Relaxed structures: P63cm GdInO3(11-20) on I-42d CuInS2(101)

1 cell of GdInO3(11-20) on 4 of CuInS2(101), with [1-100] along [010]; the film is strained by +0.7% and +0.4% in the plane and −0.4% along its normal. The learned potential PET-MAD placed the film on the substrate, for up to three pairs of terminations. DFT then relaxed up to 6 Å on each side of the interface, with the rest of the substrate held and the rest of the film rigid, and the same atoms of each slab alone.

The interface (40 Cu, 36 Gd, 76 In, 108 O and 80 S atoms), relaxed in r2SCAN+rVV10:
340
Lattice="-10.9942 0 0 0 -12.3887 0 0 0 56" pbc="T T F"
S -9.529 -10.331 6.516
S -4.032 -10.331 6.516
S -6.781 -4.136 6.516
S -1.284 -4.136 6.516
Cu -5.503 -11.726 7.152
Cu -0.006 -11.726 7.152
Cu -8.252 -5.532 7.152
Cu -2.755 -5.532 7.152
Cu -10.684 -8.969 7.803
Cu -5.187 -8.969 7.803
Cu -7.936 -2.775 7.803
Cu -2.439 -2.775 7.803
S -9.752 -6.821 7.983
S -4.255 -6.821 7.983
S -7.004 -0.626 7.983
S -1.507 -0.626 7.983
In -8.35 -10.948 8.563
In -2.852 -10.948 8.563
In -5.601 -4.754 8.563
In -0.104 -4.754 8.563
S -6.77 -9.151 9.347
S -1.273 -9.151 9.347
S -9.519 -2.957 9.347
S -4.022 -2.957 9.347
In -8.245 -7.235 9.932
In -2.747 -7.235 9.932
In -10.993 -1.04 9.932
In -5.496 -1.04 9.932
S -9.6 -11.53 10.671
S -4.103 -11.53 10.671
S -6.851 -5.336 10.671
S -1.354 -5.336 10.671
Cu -10.981 -9.76 11.154
Cu -5.484 -9.76 11.154
Cu -8.233 -3.566 11.154
Cu -2.736 -3.566 11.154
S -9.78 -7.903 11.765
S -4.282 -7.903 11.765
S -7.031 -1.709 11.765
S -1.534 -1.709 11.765
Cu -8.246 -12.244 12.381
Cu -2.748 -12.244 12.381
Cu -5.497 -6.05 12.381
Cu 0 -6.05 12.381
S -6.871 -10.461 12.854
S -1.374 -10.461 12.854
S -9.62 -4.267 12.854
S -4.123 -4.267 12.854
In -8.246 -8.537 13.613
In -2.748 -8.537 13.613
In -5.497 -2.343 13.613
In 0 -2.343 13.613
S -6.712 -6.684 14.229
S -1.215 -6.684 14.229
S -9.46 -0.489 14.229
S -3.963 -0.489 14.229
In -5.497 -11.024 14.844
In 0 -11.024 14.844
In -8.246 -4.83 14.844
In -2.748 -4.83 14.844
S -9.62 -9.1 15.603
S -4.123 -9.1 15.603
S -6.871 -2.906 15.603
S -1.374 -2.906 15.603
Cu -5.497 -7.317 16.076
Cu 0 -7.317 16.076
Cu -8.246 -1.123 16.076
Cu -2.748 -1.123 16.076
S -7.031 -11.658 16.692
S -1.534 -11.658 16.692
S -9.78 -5.464 16.692
S -4.282 -5.464 16.692
Cu -8.246 -9.805 17.308
Cu -2.748 -9.805 17.308
Cu -5.497 -3.61 17.308
Cu 0 -3.61 17.308
S -6.871 -8.022 17.78
S -1.374 -8.022 17.78
S -9.62 -1.828 17.78
S -4.123 -1.828 17.78
In -5.497 -12.292 18.539
In 0 -12.292 18.539
In -8.246 -6.098 18.539
In -2.748 -6.098 18.539
S -9.46 -10.439 19.155
S -3.963 -10.439 19.155
S -6.712 -4.244 19.155
S -1.215 -4.244 19.155
In -5.497 -8.585 19.771
In 0 -8.585 19.771
In -8.246 -2.391 19.771
In -2.748 -2.391 19.771
S -9.62 -6.661 20.529
S -4.123 -6.661 20.529
S -6.871 -0.467 20.529
S -1.374 -0.467 20.529
Cu -8.246 -11.073 21.002
Cu -2.748 -11.073 21.002
Cu -5.497 -4.878 21.002
Cu 0 -4.878 21.002
S -7.031 -9.219 21.618
S -1.534 -9.219 21.618
S -9.78 -3.025 21.618
S -4.282 -3.025 21.618
Cu -8.246 -7.366 22.234
Cu -2.748 -7.366 22.234
Cu -5.497 -1.171 22.234
Cu 0 -1.171 22.234
S -9.62 -11.777 22.706
S -4.123 -11.777 22.706
S -6.871 -5.583 22.706
S -1.374 -5.583 22.706
In -5.497 -9.853 23.465
In 0 -9.853 23.465
In -8.246 -3.659 23.465
In -2.748 -3.659 23.465
S -9.46 -8 24.081
S -3.963 -8 24.081
S -6.712 -1.805 24.081
S -1.215 -1.805 24.081
In -8.246 -12.341 24.697
In -2.748 -12.341 24.697
In -5.497 -6.146 24.697
In 0 -6.146 24.697
S -9.667 -4.19 25.44
S -6.803 -10.484 25.497
S -1.334 -10.476 25.477
S -4.114 -4.215 25.482
Cu -8.233 -8.74 25.877
Cu -2.749 -8.723 25.892
Cu -5.468 -2.402 25.95
Cu -0.073 -2.424 26.047
S -7.053 -6.823 26.389
S -1.667 -6.742 26.38
S -9.732 -0.626 26.638
S -4.236 -0.601 26.661
Cu -8.149 -4.898 26.997
Cu -2.732 -4.864 27.235
Cu -0.167 -11.33 27.343
Cu -5.644 -11.262 27.384
S -9.704 -9.503 27.485
S -4.058 -9.528 27.624
S -6.882 -3.118 27.635
In -10.784 -7.338 27.808
S -1.342 -3.154 27.865
In -5.272 -7.452 28.006
In -8.194 -1.162 28.574
In -2.873 -1.311 28.683
S -9.329 -5.674 28.812
S -3.926 -5.705 29.039
S -1.295 -11.799 29.298
S -6.885 -11.566 29.317
S -7.126 -7.652 29.543
In -8.503 -9.678 29.645
In -2.595 -9.736 29.607
In -5.65 -3.973 29.602
In -10.685 -3.85 29.656
S -1.103 -7.72 29.831
S -4.381 -2.044 30.485
S -9.35 -2.022 30.563
O -9.585 -9.088 31.374
O -6.419 -4.794 31.388
O -3.11 -9.071 31.537
In -10.148 -6.945 31.515
In -2.76 -6.851 31.623
O -10.496 -4.815 31.585
In -6.484 -7.02 31.794
O -2.61 -4.84 31.938
O -6.477 -9.02 32.317
O -4.619 -6.596 32.73
O -8.399 -6.489 32.691
Gd -8.295 -4.031 32.741
O -0.885 -7.367 32.788
Gd -4.579 -4.083 32.823
Gd -4.68 -10.254 32.921
Gd -0.963 -9.726 32.887
Gd -1.026 -3.55 32.894
O -0.99 -1.245 32.915
O -8.284 -0.225 32.941
Gd -8.245 -10.292 32.972
O -4.631 -0.172 32.961
O -6.489 -2.884 33.576
O -10.359 -10.956 33.701
O -2.555 -10.937 33.713
In -10.128 -0.761 33.683
In -6.453 -0.759 33.746
In -2.809 -0.724 33.733
O -9.913 -2.91 33.853
O -3.039 -2.851 33.937
O -6.461 -11.02 34.142
O -0.961 -4.806 34.713
O -8.509 -9.013 34.808
O -4.434 -9.032 34.808
In -4.623 -6.958 34.842
In -8.315 -6.936 34.811
In -0.951 -6.915 34.862
O -4.794 -4.858 34.93
O -8.128 -4.838 34.875
O -0.964 -9.01 35.036
Gd -10.142 -10.292 35.924
Gd -2.793 -10.283 35.924
Gd -6.462 -9.753 35.942
O -6.476 -7.308 35.865
O -10.116 -6.571 35.886
O -2.793 -6.591 35.881
Gd -10.105 -4.021 35.899
Gd -2.814 -4.029 35.923
Gd -6.468 -3.559 35.888
O -6.463 -1.159 35.904
O -10.132 -0.428 35.866
O -2.797 -0.401 35.895
O -0.963 -2.839 36.769
O -8.154 -11.031 36.851
O -4.774 -11.03 36.852
In -8.298 -0.75 36.94
In -4.63 -0.751 36.94
In -0.967 -0.752 36.939
O -8.443 -2.837 37.026
O -4.486 -2.837 37.025
O -0.967 -11.033 37.108
O -6.464 -4.838 37.819
O -9.983 -9.032 37.902
O -2.945 -9.032 37.902
In -10.128 -6.945 37.988
In -6.464 -6.946 37.989
In -2.801 -6.945 37.988
O -10.27 -4.836 38.077
O -2.659 -4.836 38.076
O -6.464 -9.034 38.167
Gd -8.296 -10.239 39.039
Gd -4.632 -10.24 39.039
Gd -0.967 -9.78 39.037
O -0.967 -7.318 39.03
O -8.296 -6.609 39.031
O -4.632 -6.609 39.031
Gd -8.296 -4.045 39.037
Gd -4.632 -4.045 39.036
Gd -0.967 -3.586 39.039
O -0.967 -1.125 39.046
O -8.296 -0.414 39.045
O -4.632 -0.414 39.045
O -6.464 -2.839 39.909
O -10.271 -11.03 40
O -2.657 -11.031 39.998
In -10.128 -0.751 40.088
In -6.464 -0.752 40.087
In -2.801 -0.75 40.088
O -9.983 -2.837 40.173
O -2.946 -2.837 40.174
O -6.464 -11.033 40.256
O -8.442 -9.032 41.05
O -4.486 -9.032 41.05
O -0.967 -4.838 40.967
In -8.298 -6.945 41.136
In -4.631 -6.945 41.136
In -0.967 -6.946 41.137
O -8.156 -4.836 41.224
O -4.773 -4.836 41.225
O -0.967 -9.034 41.314
Gd -10.129 -10.24 42.187
Gd -2.799 -10.239 42.187
Gd -6.464 -9.78 42.185
O -6.464 -7.318 42.178
O -10.129 -6.609 42.179
O -2.799 -6.609 42.179
Gd -10.129 -4.045 42.184
Gd -2.799 -4.045 42.184
Gd -6.464 -3.586 42.186
O -6.464 -1.125 42.194
O -10.129 -0.414 42.193
O -2.799 -0.414 42.192
O -8.154 -11.031 43.146
O -4.774 -11.03 43.148
O -0.967 -2.839 43.057
In -8.298 -0.75 43.236
In -4.63 -0.751 43.236
In -0.967 -0.752 43.235
O -8.443 -2.837 43.322
O -4.486 -2.837 43.321
O -0.967 -11.033 43.404
O -6.464 -4.838 44.115
O -9.983 -9.032 44.198
O -2.945 -9.032 44.198
In -10.128 -6.945 44.284
In -6.464 -6.946 44.285
In -2.801 -6.945 44.284
O -10.27 -4.836 44.373
O -2.659 -4.836 44.372
O -6.464 -9.034 44.462
Gd -8.312 -10.184 45.306
Gd -4.614 -10.183 45.306
Gd -0.966 -9.727 45.308
O -8.297 -6.631 45.341
O -4.631 -6.632 45.34
Gd -8.286 -4.109 45.298
Gd -4.641 -4.109 45.298
Gd -0.967 -3.63 45.298
O -0.966 -1.185 45.307
O -8.3 -0.368 45.305
O -4.624 -0.368 45.304
O -0.967 -7.314 45.351
O -6.461 -2.813 46.112
O -10.307 -11.044 46.214
O -2.619 -11.044 46.213
In -10.123 -0.785 46.249
In -2.803 -0.785 46.25
In -6.462 -0.715 46.238
O -9.939 -2.87 46.393
O -2.986 -2.871 46.394
O -6.463 -10.984 46.474
O -0.966 -4.721 47.223
O -8.535 -9.109 47.355
O -4.389 -9.108 47.355
In -8.297 -6.958 47.521
In -4.627 -6.958 47.521
In -0.965 -6.899 47.528
O -8.067 -4.786 47.483
O -4.859 -4.787 47.484
O -0.964 -9.069 47.628
Gd -10.163 -10.391 48.331
Gd -2.759 -10.39 48.33
O -6.462 -7.538 48.342
Gd -10.087 -4.022 48.325
Gd -2.838 -4.022 48.325
Gd -6.462 -3.443 48.282
O -6.461 -1.072 48.29
O -10.131 -0.424 48.297
O -2.788 -0.424 48.297
Gd -6.461 -9.845 48.354
O -10.118 -6.396 48.378
O -2.805 -6.395 48.377
O -0.963 -2.847 49.272
In -0.963 -0.841 49.313
In -8.294 -0.722 49.306
In -4.626 -0.722 49.304
O -8.176 -11.088 49.378
O -4.745 -11.088 49.377
O -8.426 -2.738 49.419
O -4.497 -2.738 49.416
O -0.964 -11.204 49.563

The strained slab of P63cm GdInO3(11-20) alone (36 Gd, 36 In and 108 O atoms), relaxed in r2SCAN+rVV10:
180
Lattice="-10.9942 0 0 0 -12.3887 0 0 0 32" pbc="T T F"
O -6.478 -5.019 6.974
O -10.008 -8.933 7.125
O -2.949 -8.933 7.125
In -6.478 -7.042 7.239
In -10.14 -6.923 7.245
In -2.816 -6.923 7.245
O -10.26 -4.904 7.172
O -2.696 -4.904 7.172
O -6.478 -9.044 7.279
Gd -8.346 -10.228 8.208
Gd -4.61 -10.228 8.208
Gd -8.274 -4.196 8.214
Gd -4.683 -4.196 8.214
Gd -0.981 -3.654 8.182
O -0.981 -1.335 8.231
O -8.318 -0.224 8.195
O -4.639 -0.223 8.195
Gd -0.981 -9.644 8.261
O -0.981 -7.25 8.275
O -8.304 -6.644 8.266
O -4.652 -6.644 8.265
O -6.478 -2.874 8.95
O -10.373 -11.004 9.088
O -2.584 -11.004 9.088
In -10.14 -0.773 9.067
In -2.817 -0.773 9.066
In -6.478 -0.72 9.059
O -9.905 -2.91 9.225
O -3.052 -2.91 9.225
O -6.478 -10.942 9.353
O -0.981 -4.801 10.088
O -8.497 -9.07 10.167
O -4.46 -9.07 10.167
In -8.317 -6.989 10.325
In -4.639 -6.988 10.325
In -0.981 -6.915 10.338
O -8.133 -4.868 10.348
O -4.824 -4.868 10.347
O -0.981 -9.009 10.452
O -6.479 -1.116 11.246
Gd -10.15 -10.318 11.285
Gd -2.807 -10.318 11.286
Gd -6.479 -9.821 11.287
O -6.478 -7.377 11.292
O -10.138 -6.572 11.296
O -2.819 -6.572 11.295
Gd -10.13 -4.003 11.283
Gd -2.827 -4.003 11.283
Gd -6.479 -3.537 11.28
O -10.143 -0.455 11.256
O -2.814 -0.455 11.256
O -8.169 -11.041 12.239
O -4.788 -11.041 12.24
O -0.981 -2.846 12.163
In -8.312 -0.761 12.328
In -4.645 -0.761 12.328
In -0.982 -0.762 12.327
O -8.457 -2.848 12.414
O -4.5 -2.848 12.414
O -0.982 -11.043 12.496
O -6.479 -4.849 13.207
O -9.998 -9.042 13.29
O -2.959 -9.042 13.29
In -10.142 -6.956 13.376
In -6.479 -6.957 13.377
In -2.815 -6.955 13.376
O -10.284 -4.847 13.465
O -2.673 -4.846 13.464
O -6.479 -9.044 13.555
Gd -8.311 -10.249 14.427
Gd -4.646 -10.25 14.428
Gd -0.982 -9.79 14.425
O -0.982 -7.329 14.418
O -8.31 -6.62 14.419
O -4.647 -6.619 14.419
Gd -8.311 -4.055 14.425
Gd -4.647 -4.055 14.425
Gd -0.982 -3.596 14.427
O -0.982 -1.135 14.434
O -8.311 -0.424 14.433
O -4.647 -0.425 14.433
O -6.479 -2.85 15.297
O -10.286 -11.041 15.388
O -2.672 -11.041 15.387
In -10.142 -0.761 15.476
In -6.479 -0.762 15.475
In -2.815 -0.761 15.476
O -6.479 -11.043 15.644
O -9.997 -2.848 15.561
O -2.96 -2.848 15.562
O -8.457 -9.042 16.438
O -4.5 -9.042 16.438
O -0.982 -4.849 16.355
In -8.312 -6.955 16.524
In -4.645 -6.956 16.524
In -0.981 -6.957 16.525
O -8.17 -4.846 16.612
O -4.787 -4.847 16.613
O -0.982 -9.044 16.703
Gd -10.143 -10.25 17.575
Gd -2.814 -10.249 17.575
Gd -6.479 -9.79 17.573
O -6.479 -7.329 17.566
O -10.144 -6.619 17.567
O -2.813 -6.62 17.567
Gd -10.144 -4.055 17.573
Gd -2.813 -4.055 17.573
Gd -6.479 -3.596 17.575
O -6.479 -1.135 17.582
O -10.144 -0.425 17.581
O -2.814 -0.424 17.581
O -0.981 -2.85 18.445
O -8.169 -11.041 18.535
O -4.788 -11.041 18.536
In -8.312 -0.761 18.624
In -4.645 -0.761 18.624
In -0.982 -0.762 18.623
O -8.457 -2.848 18.71
O -4.5 -2.848 18.709
O -0.982 -11.043 18.792
O -6.479 -4.849 19.503
O -9.998 -9.042 19.586
O -2.959 -9.042 19.586
In -10.142 -6.956 19.672
In -6.479 -6.957 19.673
In -2.815 -6.955 19.672
O -10.284 -4.847 19.761
O -2.673 -4.846 19.76
O -6.479 -9.044 19.851
Gd -8.327 -10.194 20.694
Gd -4.628 -10.193 20.695
Gd -0.981 -9.738 20.697
O -0.981 -7.324 20.74
O -8.311 -6.642 20.729
O -4.645 -6.642 20.729
Gd -8.3 -4.119 20.686
Gd -4.656 -4.119 20.686
Gd -0.981 -3.64 20.686
O -0.98 -1.195 20.695
O -8.315 -0.378 20.693
O -4.638 -0.378 20.692
O -6.476 -2.823 21.5
O -10.321 -11.055 21.603
O -2.633 -11.054 21.602
In -10.137 -0.796 21.637
In -2.817 -0.795 21.638
In -6.477 -0.725 21.626
O -9.954 -2.881 21.782
O -3 -2.881 21.782
O -6.477 -10.994 21.862
O -0.98 -4.732 22.611
O -8.55 -9.119 22.743
O -4.404 -9.118 22.744
In -8.312 -6.968 22.909
In -4.641 -6.969 22.909
In -0.979 -6.91 22.916
O -8.082 -4.797 22.871
O -4.874 -4.797 22.872
O -0.979 -9.08 23.016
Gd -10.177 -10.401 23.719
Gd -2.773 -10.401 23.718
Gd -6.476 -9.855 23.743
O -6.476 -7.548 23.73
Gd -10.102 -4.032 23.713
Gd -2.852 -4.033 23.713
Gd -6.477 -3.454 23.67
O -6.475 -1.082 23.678
O -10.145 -0.434 23.686
O -2.803 -0.434 23.685
O -10.132 -6.406 23.766
O -2.82 -6.406 23.765
O -0.978 -2.857 24.66
In -0.977 -0.851 24.702
In -8.308 -0.733 24.695
In -4.64 -0.733 24.692
O -8.191 -11.098 24.766
O -4.759 -11.099 24.765
O -8.44 -2.748 24.807
O -4.511 -2.748 24.804
O -0.978 -11.214 24.952

The interface (40 Cu, 36 Gd, 76 In, 108 O and 80 S atoms), relaxed in r2SCAN+rVV10:
340
Lattice="-10.9942 0 0 0 -12.3887 0 0 0 57.6" pbc="T T F"
S -9.641 -6.723 7.147
S -4.144 -6.723 7.147
S -6.893 -0.528 7.147
S -1.396 -0.528 7.147
S -6.635 -9.101 8.348
S -1.138 -9.101 8.348
S -9.383 -2.906 8.348
S -3.886 -2.906 8.348
In -7.855 -11.172 8.432
In -2.358 -11.172 8.432
In -10.604 -4.978 8.432
In -5.107 -4.978 8.432
In -8.228 -7.369 9.013
In -2.731 -7.369 9.013
In -10.977 -1.175 9.013
In -5.48 -1.175 9.013
S -9.729 -11.562 9.93
S -4.232 -11.562 9.93
S -6.98 -5.368 9.93
S -1.483 -5.368 9.93
Cu -5.6 -9.716 10.287
Cu -0.102 -9.716 10.287
Cu -8.348 -3.522 10.287
Cu -2.851 -3.522 10.287
S -9.757 -7.928 10.932
S -4.26 -7.928 10.932
S -7.009 -1.733 10.932
S -1.512 -1.733 10.932
Cu -8.227 -12.274 11.534
Cu -2.73 -12.274 11.534
Cu -10.976 -6.079 11.534
Cu -5.479 -6.079 11.534
S -6.885 -10.466 12.043
S -1.388 -10.466 12.043
S -9.634 -4.272 12.043
S -4.137 -4.272 12.043
In -8.246 -8.537 12.791
In -2.748 -8.537 12.791
In -5.497 -2.343 12.791
In 0 -2.343 12.791
S -6.712 -6.684 13.407
S -1.215 -6.684 13.407
S -9.46 -0.489 13.407
S -3.963 -0.489 13.407
In -5.497 -11.024 14.023
In 0 -11.024 14.023
In -8.246 -4.83 14.023
In -2.748 -4.83 14.023
S -9.62 -9.1 14.782
S -4.123 -9.1 14.782
S -6.871 -2.906 14.782
S -1.374 -2.906 14.782
Cu -5.497 -7.317 15.255
Cu 0 -7.317 15.255
Cu -8.246 -1.123 15.255
Cu -2.748 -1.123 15.255
S -7.031 -11.658 15.87
S -1.534 -11.658 15.87
S -9.78 -5.464 15.87
S -4.282 -5.464 15.87
Cu -8.246 -9.805 16.486
Cu -2.748 -9.805 16.486
Cu -5.497 -3.61 16.486
Cu 0 -3.61 16.486
S -6.871 -8.022 16.959
S -1.374 -8.022 16.959
S -9.62 -1.828 16.959
S -4.123 -1.828 16.959
In -5.497 -12.292 17.718
In 0 -12.292 17.718
In -8.246 -6.098 17.718
In -2.748 -6.098 17.718
S -9.46 -10.439 18.333
S -3.963 -10.439 18.333
S -6.712 -4.244 18.333
S -1.215 -4.244 18.333
In -5.497 -8.585 18.949
In 0 -8.585 18.949
In -8.246 -2.391 18.949
In -2.748 -2.391 18.949
S -9.62 -6.661 19.708
S -4.123 -6.661 19.708
S -6.871 -0.467 19.708
S -1.374 -0.467 19.708
Cu -8.246 -11.073 20.181
Cu -2.748 -11.073 20.181
Cu -5.497 -4.878 20.181
Cu 0 -4.878 20.181
S -7.031 -9.219 20.797
S -1.534 -9.219 20.797
S -9.78 -3.025 20.797
S -4.282 -3.025 20.797
Cu -8.246 -7.366 21.412
Cu -2.748 -7.366 21.412
Cu -5.497 -1.171 21.412
Cu 0 -1.171 21.412
S -9.62 -11.777 21.885
S -4.123 -11.777 21.885
S -6.871 -5.583 21.885
S -1.374 -5.583 21.885
In -5.497 -9.853 22.644
In 0 -9.853 22.644
In -8.246 -3.659 22.644
In -2.748 -3.659 22.644
S -9.46 -8 23.26
S -3.963 -8 23.26
S -6.712 -1.805 23.26
S -1.215 -1.805 23.26
In -8.246 -12.341 23.875
In -2.748 -12.341 23.875
In -5.497 -6.146 23.875
In 0 -6.146 23.875
S -6.871 -10.416 24.634
S -1.374 -10.416 24.634
S -9.62 -4.222 24.634
S -4.123 -4.222 24.634
Cu -8.246 -8.633 25.107
Cu -2.748 -8.633 25.107
Cu -5.497 -2.439 25.107
Cu 0 -2.439 25.107
S -7.031 -6.78 25.723
S -1.534 -6.78 25.723
S -9.78 -0.586 25.723
S -4.282 -0.586 25.723
Cu -10.936 -11.092 26.282
Cu -5.513 -11.136 26.354
Cu -8.225 -4.895 26.352
Cu -2.793 -4.948 26.371
S -9.594 -9.332 26.817
S -4.201 -9.29 26.771
S -1.337 -3.219 26.8
S -6.79 -3.163 26.874
In -2.79 -1.376 27.527
In -8.224 -1.277 27.52
In -10.949 -7.392 27.556
In -5.5 -7.34 27.601
S -1.366 -11.77 27.932
S -6.742 -11.756 28.209
S -9.407 -5.566 28.227
S -4.031 -5.459 28.253
In -2.725 -9.839 28.658
In -8.238 -9.852 28.845
In -0.113 -3.845 28.907
In -5.627 -3.665 29.077
Cu -10.832 -12.377 29.346
S -9.706 -1.854 29.405
S -1.439 -7.871 29.513
Cu -5.086 -12.243 29.573
S -4.006 -1.818 29.633
S -6.866 -7.894 29.663
Cu -2.393 -5.804 29.72
Cu -7.85 -5.788 29.849
S -9.916 -10.696 30.438
S -3.888 -10.704 30.642
Cu -0.592 -9.355 30.949
Cu -5.638 -9.079 30.976
S -1.32 -4.33 30.959
Cu -2.244 -2.312 30.965
S -6.993 -4.13 31.052
Cu -8.374 -2.437 31.126
O -8.989 -1.202 32.498
O -1.849 -1.223 32.54
In -1.76 -11.543 32.623
In -9.045 -11.43 32.711
O -1.485 -9.467 32.668
In -5.319 -11.612 32.801
O -5.593 -9.534 32.836
O -5.214 -1.246 32.8
O -9.011 -9.408 33.148
O -10.915 -11.903 33.707
Gd -10.829 -1.957 33.75
O -7.221 -11.881 33.755
O -3.48 -11.197 33.836
O -10.849 -5.839 33.838
O -3.537 -4.801 33.833
Gd -3.567 -2.507 33.788
Gd -7.183 -1.962 33.797
Gd -3.512 -8.794 33.884
Gd -10.831 -8.185 33.877
Gd -7.214 -8.2 33.875
O -7.197 -5.854 33.862
In -1.691 -5.308 34.645
O -9.043 -3.197 34.563
O -5.107 -7.477 34.7
O -1.923 -7.47 34.695
In -9.025 -5.324 34.7
In -5.362 -5.333 34.677
O -1.478 -3.156 34.784
O -5.569 -3.202 34.859
O -9.034 -7.454 35.067
O -3.519 -1.279 35.656
In -10.867 -11.497 35.802
In -7.199 -11.493 35.841
O -7.007 -9.414 35.79
O -0.059 -9.418 35.767
In -3.511 -11.559 35.908
O -10.685 -1.22 35.867
O -7.354 -1.215 35.921
O -3.517 -9.464 36.039
O -1.694 -5.613 36.839
O -5.366 -11.883 36.864
O -1.668 -11.899 36.87
O -9.041 -11.132 36.853
Gd -9.025 -8.685 36.902
Gd -5.354 -8.159 36.889
Gd -1.699 -8.15 36.888
O -5.357 -5.636 36.86
O -9.023 -4.924 36.869
Gd -9.024 -2.518 36.866
Gd -5.368 -2.058 36.879
Gd -1.675 -2.064 36.862
O -3.519 -3.225 37.748
O -10.713 -7.423 37.825
O -7.333 -7.423 37.826
In -10.857 -5.314 37.914
In -7.189 -5.314 37.914
In -3.526 -5.313 37.913
O -7.044 -3.227 37.999
O -0.007 -3.227 38
O -3.526 -7.42 38.082
O -9.023 -1.226 38.793
O -5.504 -9.421 38.876
O -1.548 -9.422 38.876
In -9.023 -11.507 38.963
In -5.359 -11.509 38.962
In -1.692 -11.508 38.962
O -9.023 -9.42 39.141
O -5.218 -1.229 39.05
O -1.834 -1.228 39.051
O -10.855 -11.844 40.005
O -7.191 -11.845 40.005
O -3.526 -11.135 40.004
Gd -3.526 -8.673 40.011
Gd -10.855 -8.214 40.013
Gd -7.191 -8.214 40.013
O -10.855 -5.651 40.019
O -7.191 -5.65 40.019
O -3.526 -4.94 40.02
Gd -3.526 -2.479 40.013
Gd -10.855 -2.019 40.011
Gd -7.191 -2.02 40.011
O -9.023 -3.225 40.883
O -5.216 -7.423 40.972
O -1.836 -7.423 40.974
In -9.023 -5.313 41.061
In -5.36 -5.314 41.062
In -1.692 -5.314 41.062
O -5.505 -3.227 41.148
O -1.547 -3.227 41.147
O -9.023 -7.42 41.23
O -3.526 -1.226 41.941
O -7.045 -9.422 42.024
O -0.007 -9.421 42.024
In -10.856 -11.509 42.11
In -7.189 -11.508 42.11
In -3.526 -11.507 42.111
O -10.715 -1.229 42.198
O -7.331 -1.228 42.199
O -3.526 -9.42 42.288
O -5.357 -11.844 43.153
O -1.694 -11.845 43.153
O -9.023 -11.135 43.152
Gd -9.023 -8.673 43.159
Gd -5.358 -8.214 43.161
Gd -1.694 -8.214 43.161
O -5.358 -5.651 43.167
O -1.694 -5.65 43.167
O -9.023 -4.94 43.168
Gd -9.023 -2.479 43.16
Gd -5.358 -2.019 43.158
Gd -1.694 -2.02 43.158
O -3.526 -3.225 44.031
O -10.713 -7.423 44.12
O -7.333 -7.423 44.122
In -10.857 -5.314 44.21
In -7.189 -5.314 44.21
In -3.526 -5.313 44.209
O -7.044 -3.227 44.295
O -0.007 -3.227 44.296
O -3.526 -7.42 44.378
O -9.023 -1.226 45.089
O -5.504 -9.421 45.172
O -1.548 -9.422 45.172
In -9.023 -11.507 45.259
In -5.359 -11.509 45.258
In -1.692 -11.508 45.258
O -5.218 -1.229 45.346
O -1.834 -1.228 45.347
O -9.023 -9.42 45.436
O -10.855 -11.822 46.315
O -7.19 -11.821 46.314
O -3.526 -11.139 46.325
Gd -3.525 -8.726 46.283
Gd -10.871 -8.27 46.28
Gd -7.173 -8.27 46.28
O -10.859 -5.697 46.279
O -7.183 -5.697 46.278
O -3.525 -4.88 46.281
Gd -3.525 -2.435 46.272
Gd -10.845 -1.955 46.272
Gd -7.2 -1.956 46.272
O -9.02 -3.252 47.086
O -5.177 -7.409 47.187
O -1.871 -7.409 47.188
In -9.021 -5.35 47.212
In -5.362 -5.279 47.224
In -1.687 -5.279 47.223
O -9.022 -7.47 47.448
O -5.545 -3.194 47.368
O -1.504 -3.194 47.368
O -3.524 -1.343 48.197
O -6.948 -9.345 48.329
O -0.1 -9.345 48.329
In -3.523 -11.554 48.502
In -10.856 -11.496 48.495
In -7.186 -11.495 48.495
O -10.626 -1.278 48.457
O -7.418 -1.278 48.458
O -3.523 -9.384 48.602
O -9.02 -10.916 49.316
Gd -9.02 -8.608 49.328
Gd -5.317 -8.063 49.304
Gd -1.727 -8.062 49.305
O -5.347 -5.641 49.271
O -1.695 -5.641 49.272
O -9.02 -4.993 49.264
Gd -9.021 -2.621 49.256
Gd -5.396 -2.042 49.299
Gd -1.652 -2.043 49.299
O -5.364 -12.058 49.351
O -1.682 -12.058 49.352
O -3.522 -3.218 50.246
In -10.852 -5.342 50.28
In -7.184 -5.342 50.278
In -3.522 -5.224 50.287
O -10.735 -7.366 50.352
O -7.303 -7.365 50.351
O -10.985 -3.327 50.393
O -7.055 -3.326 50.39
O -3.523 -7.25 50.538
